Relaxed structures from a DFT study of MoNCl3 adsorbed on Mo/N-terminated β-Mo2N(001)

They can include metastable forms and reference structures, such as a clean host or a free molecule. Learned potentials proposed many of the starting structures, and made any amorphous part.

A slab (Cl3Mo73N37), relaxed in rev-vdW-DF2 with the first 72 atoms held:
113
Lattice="12.0037 0 0 -3.0009 9.0027 0 0 0 25" pbc="T T F"
Mo 1.511 1.5 6
Mo 7.512 1.5 6
Mo -1.49 4.501 6
Mo 4.511 4.501 6
Mo 1.51 7.502 6
Mo 7.512 7.502 6
N 0.01 0 6.094
N 6.012 0 6.094
N 3.011 3.001 6.094
N 9.013 3.001 6.094
N 0.01 6.002 6.094
N 6.012 6.002 6.094
Mo 4.511 1.5 6.188
Mo 10.513 1.5 6.188
Mo 1.511 4.501 6.188
Mo 7.512 4.501 6.188
Mo -1.49 7.502 6.188
Mo 4.511 7.502 6.188
Mo 3.011 0 7.997
Mo 9.013 0 7.997
Mo 0.01 3.001 7.997
Mo 6.012 3.001 7.997
Mo 3.011 6.002 7.997
Mo 9.013 6.002 7.997
N 1.511 1.5 8.091
N 7.512 1.5 8.091
N -1.49 4.501 8.091
N 4.511 4.501 8.091
N 1.51 7.502 8.091
N 7.512 7.502 8.091
Mo 0.01 0 8.185
Mo 6.012 0 8.185
Mo 3.011 3.001 8.185
Mo 9.013 3.001 8.185
Mo 0.01 6.002 8.185
Mo 6.012 6.002 8.185
Mo 4.511 1.5 9.993
Mo 10.513 1.5 9.993
Mo 1.511 4.501 9.993
Mo 7.512 4.501 9.993
Mo -1.49 7.502 9.993
Mo 4.511 7.502 9.993
N 3.011 0 10.088
N 9.013 0 10.088
N 0.01 3.001 10.088
N 6.012 3.001 10.088
N 3.011 6.002 10.088
N 9.013 6.002 10.088
Mo 1.511 1.5 10.182
Mo 7.512 1.5 10.182
Mo -1.49 4.501 10.182
Mo 4.511 4.501 10.182
Mo 1.51 7.502 10.182
Mo 7.512 7.502 10.182
Mo 0.01 0 11.99
Mo 6.012 0 11.99
Mo 3.011 3.001 11.99
Mo 9.013 3.001 11.99
Mo 0.01 6.002 11.99
Mo 6.012 6.002 11.99
N 4.511 1.5 12.084
N 10.513 1.5 12.084
N 1.511 4.501 12.084
N 7.512 4.501 12.084
N -1.49 7.502 12.084
N 4.511 7.502 12.084
Mo 3.011 0 12.178
Mo 9.013 0 12.178
Mo 0.01 3.001 12.178
Mo 6.012 3.001 12.178
Mo 3.011 6.002 12.178
Mo 9.013 6.002 12.178
N 3.003 3.002 14.04
N -0.005 6.013 14.05
N 3.015 8.994 14.04
N 0.004 0 14.055
Mo 1.515 1.519 14.123
Mo 7.491 1.491 14.139
N 9.011 3 14.056
Mo 4.505 4.473 14.139
N 6.022 5.987 14.052
Mo 1.528 7.512 14.123
Mo 4.525 1.513 14.234
Mo -1.503 4.507 14.16
Mo -1.534 7.471 14.248
Mo 7.515 7.498 14.161
Mo 10.512 1.502 14.265
Mo 1.514 4.527 14.25
Mo 7.531 4.512 14.266
Mo 4.511 7.478 14.255
Mo 9.021 0.01 15.968
Mo -0.004 3.003 15.967
Mo 9.059 3.015 16.05
Mo -0.001 5.972 16.038
Mo 3.012 5.992 15.961
Mo 6.028 6.041 16.041
Mo 9.016 6.01 15.968
Mo 8.981 8.988 16.047
Mo 3.032 0.03 16.114
Mo 5.961 0.046 16.114
Mo 3.064 2.959 16.114
Mo 6.004 2.986 16.082
N 1.436 1.528 16.225
N 7.575 1.494 16.231
N 4.524 4.549 16.237
N 1.52 7.439 16.23
N -1.502 4.522 16.361
N 7.521 7.497 16.36
N 3.13 0.13 18.128
Mo 4.372 1.363 18.12
Cl 6.217 3.195 18.544
Cl 2.835 3.21 18.551
Cl 3.21 8.819 18.551

A slab (Cl3Mo73N37), relaxed in rev-vdW-DF2 with the first 72 atoms held:
113
Lattice="12.0037 0 0 -3.0009 9.0027 0 0 0 25" pbc="T T F"
Mo 1.511 1.5 6
Mo 7.512 1.5 6
Mo -1.49 4.501 6
Mo 4.511 4.501 6
Mo 1.51 7.502 6
Mo 7.512 7.502 6
N 0.01 0 6.094
N 6.012 0 6.094
N 3.011 3.001 6.094
N 9.013 3.001 6.094
N 0.01 6.002 6.094
N 6.012 6.002 6.094
Mo 4.511 1.5 6.188
Mo 10.513 1.5 6.188
Mo 1.511 4.501 6.188
Mo 7.512 4.501 6.188
Mo -1.49 7.502 6.188
Mo 4.511 7.502 6.188
Mo 3.011 0 7.997
Mo 9.013 0 7.997
Mo 0.01 3.001 7.997
Mo 6.012 3.001 7.997
Mo 3.011 6.002 7.997
Mo 9.013 6.002 7.997
N 1.511 1.5 8.091
N 7.512 1.5 8.091
N -1.49 4.501 8.091
N 4.511 4.501 8.091
N 1.51 7.502 8.091
N 7.512 7.502 8.091
Mo 0.01 0 8.185
Mo 6.012 0 8.185
Mo 3.011 3.001 8.185
Mo 9.013 3.001 8.185
Mo 0.01 6.002 8.185
Mo 6.012 6.002 8.185
Mo 4.511 1.5 9.993
Mo 10.513 1.5 9.993
Mo 1.511 4.501 9.993
Mo 7.512 4.501 9.993
Mo -1.49 7.502 9.993
Mo 4.511 7.502 9.993
N 3.011 0 10.088
N 9.013 0 10.088
N 0.01 3.001 10.088
N 6.012 3.001 10.088
N 3.011 6.002 10.088
N 9.013 6.002 10.088
Mo 1.511 1.5 10.182
Mo 7.512 1.5 10.182
Mo -1.49 4.501 10.182
Mo 4.511 4.501 10.182
Mo 1.51 7.502 10.182
Mo 7.512 7.502 10.182
Mo 0.01 0 11.99
Mo 6.012 0 11.99
Mo 3.011 3.001 11.99
Mo 9.013 3.001 11.99
Mo 0.01 6.002 11.99
Mo 6.012 6.002 11.99
N 4.511 1.5 12.084
N 10.513 1.5 12.084
N 1.511 4.501 12.084
N 7.512 4.501 12.084
N -1.49 7.502 12.084
N 4.511 7.502 12.084
Mo 3.011 0 12.178
Mo 9.013 0 12.178
Mo 0.01 3.001 12.178
Mo 6.012 3.001 12.178
Mo 3.011 6.002 12.178
Mo 9.013 6.002 12.178
N -0.004 0.011 14.047
N 3.009 3.001 14.034
N 0.002 6.012 14.038
N 6.011 6.003 14.05
N 3.021 8.995 14.049
Mo 1.524 1.524 14.141
N 9.012 3.004 14.054
Mo -1.471 4.516 14.141
Mo 4.491 4.488 14.132
Mo 1.5 7.479 14.142
Mo 7.519 1.496 14.161
Mo 10.48 1.481 14.25
Mo 4.54 7.529 14.248
Mo 7.508 7.503 14.159
Mo 4.504 1.487 14.258
Mo 1.509 4.502 14.269
Mo 7.511 4.506 14.26
Mo -1.493 7.523 14.263
Mo 3.008 0.005 15.971
Mo 6.011 0.04 16.037
Mo 9.01 0.005 15.965
Mo 6.025 3.007 15.968
Mo 8.97 2.995 16.046
Mo 6.047 6.017 16.043
Mo 8.994 6.002 15.974
Mo 9.002 8.973 16.035
Mo 0.022 3.034 16.074
Mo 0.041 5.982 16.133
Mo 2.99 5.98 16.068
N 1.498 1.448 16.248
Mo 2.952 3.049 16.185
N 4.577 4.493 16.23
N 10.449 4.52 16.231
N 1.512 7.555 16.238
N 7.516 1.492 16.359
N 7.501 7.519 16.355
Mo 1.639 4.382 18.14
N 2.864 3.144 18.226
Cl -0.212 2.859 18.519
Cl 3.187 6.214 18.513
Cl -0.196 6.23 18.586
